Relaxed surfaces of Si3Fe2Co (Cmmm)

Miller indices refer to the conventional cell with roughly a = 3.9 Å, b = 11.7 Å, c = 2.8 Å. A slab's termination, or an adsorbate's site, needn't be the most stable one. Unless it was free, the lattice is the bulk crystal's, which may come from another functional.

A (010) slab (4 Co, 8 Fe and 12 Si atoms), relaxed in r2SCAN with the first 8 atoms held:
24
Lattice="3.9038 0 0 0 5.4089 0 0 0 23.9528" pbc="T T F"
Si 0 0 10.963
Fe 1.952 1.352 11.01
Si 0 2.704 10.963
Fe 1.952 4.057 11.01
Si 1.952 0 12.943
Co 0 1.352 12.943
Si 1.952 2.704 12.943
Co 0 4.057 12.943
Si 0 0 7.033
Si 0 2.704 7.033
Co 1.952 1.352 7.19
Co 1.952 4.057 7.19
Si 1.952 0 9.041
Si 1.952 2.704 9.041
Fe 0 1.352 9.077
Fe 0 4.057 9.077
Fe 1.952 1.352 14.806
Fe 1.952 4.057 14.806
Si 0 0 14.991
Si 0 2.704 14.991
Si 1.952 0 16.882
Fe 0 1.352 16.876
Si 1.952 2.704 16.882
Fe 0 4.057 16.876

A (131) slab (12 Co, 24 Fe and 36 Si atoms), relaxed in r2SCAN:
72
Lattice="8.2936 0 0 2.7811 7.7347 0 0 0 23.8299" pbc="T T F"
Si 2.77 0.032 6.985
Si 5.511 0.034 7.036
Si 8.298 0.028 7.018
Si 2.755 3.902 7.036
Si 5.542 3.896 7.018
Si 8.307 3.899 6.985
Fe 4.107 1.961 7.129
Fe 9.644 5.828 7.129
Co 1.389 1.971 7.195
Fe 6.949 1.967 7.154
Fe 4.193 5.834 7.154
Co 6.927 5.838 7.195
Si 2.769 1.985 9.008
Si 5.511 1.951 8.969
Si 8.318 1.96 8.995
Si 2.755 5.819 8.969
Si 5.561 5.828 8.995
Si 8.306 5.852 9.008
Co 1.39 0.024 9.079
Fe 4.121 0.033 9.084
Fe 6.928 0.037 9.104
Fe 4.172 3.904 9.104
Co 6.927 3.891 9.079
Fe 9.658 3.9 9.084
Si 5.515 0.016 10.946
Si 2.758 3.884 10.946
Si 2.78 0.037 10.969
Si 8.294 0.023 10.96
Fe 1.371 1.946 10.956
Fe 4.162 1.967 10.986
Co 6.924 1.966 10.962
Si 5.537 3.89 10.96
Si 8.317 3.905 10.969
Co 4.168 5.834 10.962
Fe 6.908 5.813 10.956
Fe 9.699 5.834 10.986
Fe 1.376 0.009 12.844
Fe 6.913 3.877 12.844
Fe 4.167 0.03 12.874
Co 6.907 0.01 12.868
Si 2.757 1.939 12.861
Si 5.537 1.953 12.87
Si 8.316 1.96 12.883
Fe 1.41 3.898 12.874
Co 4.151 3.877 12.868
Si 2.781 5.821 12.87
Si 5.56 5.827 12.883
Si 8.295 5.806 12.861
Fe 1.416 1.943 14.745
Fe 6.903 1.939 14.726
Fe 4.147 5.806 14.726
Fe 6.954 5.811 14.745
Si 5.513 0.016 14.835
Co 4.148 1.953 14.751
Si 2.757 3.883 14.835
Si 8.306 3.859 14.822
Co 9.685 5.82 14.751
Si 5.55 7.726 14.822
Si 0.026 0.025 14.861
Si 5.564 3.892 14.861
Co 4.148 0.005 16.635
Co 1.392 3.872 16.635
Fe 1.431 0.016 16.701
Fe 6.882 0.009 16.676
Fe 4.126 3.877 16.676
Fe 6.968 3.883 16.701
Si 2.768 1.944 16.845
Si 5.533 1.948 16.812
Si 8.32 1.942 16.794
Si 2.777 5.815 16.812
Si 5.564 5.809 16.794
Si 8.305 5.812 16.845

A (100) slab (12 Co, 24 Fe and 36 Si atoms), relaxed in r2SCAN:
72
Lattice="5.4089 0 0 0 11.7465 0 0 0 23.8994" pbc="T T F"
Si 0 0 7.015
Si 2.704 0 7.015
Fe 1.352 1.962 7.101
Fe 4.057 1.962 7.101
Si 0 3.933 7.06
Si 2.704 3.933 7.06
Si 0 7.814 7.06
Si 2.704 7.814 7.06
Fe 1.352 9.784 7.101
Fe 4.057 9.784 7.101
Co 1.352 5.873 7.21
Co 4.057 5.873 7.21
Si 0 1.989 8.989
Si 2.704 1.989 8.989
Si 0 5.873 9.045
Si 2.704 5.873 9.045
Si 0 9.757 8.989
Si 2.704 9.757 8.989
Co 1.352 0 9.087
Co 4.057 0 9.087
Fe 1.352 3.949 9.13
Fe 4.057 3.949 9.13
Fe 1.352 7.798 9.13
Fe 4.057 7.798 9.13
Si 0 0 10.956
Si 2.704 0 10.956
Fe 1.352 1.938 10.985
Fe 4.057 1.938 10.985
Si 0 3.89 11.001
Si 2.704 3.89 11.001
Co 1.352 5.873 11.033
Co 4.057 5.873 11.033
Si 0 7.856 11.001
Si 2.704 7.856 11.001
Fe 1.352 9.808 10.985
Fe 4.057 9.808 10.985
Co 1.352 0 12.866
Co 4.057 0 12.866
Si 0 1.983 12.898
Si 2.704 1.983 12.898
Fe 1.352 3.935 12.914
Fe 4.057 3.935 12.914
Si 0 5.873 12.944
Si 2.704 5.873 12.944
Fe 1.352 7.811 12.914
Fe 4.057 7.811 12.914
Si 0 9.763 12.898
Si 2.704 9.763 12.898
Fe 1.352 1.924 14.769
Fe 4.057 1.924 14.769
Co 1.352 5.873 14.812
Co 4.057 5.873 14.812
Fe 1.352 9.822 14.769
Fe 4.057 9.822 14.769
Si 0 0 14.854
Si 2.704 0 14.854
Si 0 3.884 14.91
Si 2.704 3.884 14.91
Si 0 7.863 14.91
Si 2.704 7.863 14.91
Co 1.352 0 16.689
Co 4.057 0 16.689
Si 0 1.94 16.839
Si 2.704 1.94 16.839
Fe 1.352 3.911 16.798
Fe 4.057 3.911 16.798
Fe 1.352 7.835 16.798
Fe 4.057 7.835 16.798
Si 0 9.806 16.839
Si 2.704 9.806 16.839
Si 0 5.873 16.885
Si 2.704 5.873 16.885

A (151) slab (14 Co, 28 Fe and 42 Si atoms), relaxed in r2SCAN:
84
Lattice="8.2195 0 0 1.7053 9.3437 0 0 0 24.9358" pbc="T T F"
Si 2.751 0.953 7.083
Fe 3.211 3.273 7.146
Si 3.604 5.625 7.083
Fe 4.063 7.945 7.146
Si 5.454 3.778 7.541
Si 6.307 8.45 7.541
Co 5.041 1.417 7.756
Co 5.894 6.089 7.756
Si 7.324 1.767 8.136
Si 8.177 6.439 8.136
Fe 7.649 4.126 8.239
Fe 8.502 8.798 8.239
Si 1.71 4.544 8.442
Si 2.563 9.215 8.442
Fe 1.352 2.146 8.783
Fe 2.204 6.818 8.783
Si 3.639 2.47 9.244
Si 4.492 7.142 9.244
Co 3.183 0.146 9.317
Co 4.036 4.818 9.317
Si 5.484 0.528 9.797
Si 6.337 5.199 9.797
Fe 5.874 2.871 9.868
Fe 6.726 7.543 9.868
Si 8.157 3.231 10.28
Si 9.01 7.903 10.28
Fe 7.763 0.882 10.38
Fe 8.615 5.554 10.38
Si 1.802 1.258 10.835
Si 2.654 5.93 10.835
Co 2.243 3.602 10.881
Co 3.095 8.274 10.881
Fe 4.058 1.618 11.412
Si 4.53 3.95 11.415
Fe 4.911 6.29 11.412
Si 5.382 8.622 11.415
Si 6.363 1.973 11.924
Si 7.216 6.645 11.924
Fe 6.807 4.32 11.965
Fe 7.66 8.992 11.965
Si 0 0 12.468
Co 0.426 2.336 12.468
Si 0.853 4.672 12.468
Co 1.279 7.008 12.468
Fe 2.265 0.352 12.97
Si 2.709 2.699 13.012
Fe 3.118 5.024 12.97
Si 3.562 7.371 13.012
Si 4.542 0.722 13.52
Fe 5.014 3.054 13.523
Si 5.395 5.394 13.52
Fe 5.867 7.726 13.523
Co 6.829 1.07 14.055
Si 7.27 3.414 14.101
Co 7.682 5.741 14.055
Si 8.123 8.085 14.101
Fe 1.309 3.789 14.556
Fe 2.162 8.461 14.556
Si 0.915 1.441 14.656
Si 1.767 6.113 14.656
Fe 3.199 1.801 15.068
Si 3.588 4.144 15.139
Fe 4.051 6.473 15.068
Si 4.441 8.816 15.139
Co 5.889 4.526 15.619
Co 6.742 9.197 15.619
Si 5.433 2.202 15.692
Si 6.285 6.874 15.692
Fe 7.72 2.526 16.153
Fe 8.573 7.198 16.153
Si 7.362 0.128 16.494
Si 8.215 4.8 16.494
Fe 1.423 0.546 16.697
Fe 2.276 5.218 16.697
Si 1.748 2.905 16.8
Si 2.601 7.576 16.8
Co 4.031 3.255 17.18
Co 4.884 7.927 17.18
Si 3.618 0.894 17.395
Si 4.471 5.566 17.395
Fe 5.861 1.398 17.79
Fe 6.714 6.07 17.79
Si 6.321 3.718 17.853
Si 7.174 8.39 17.853
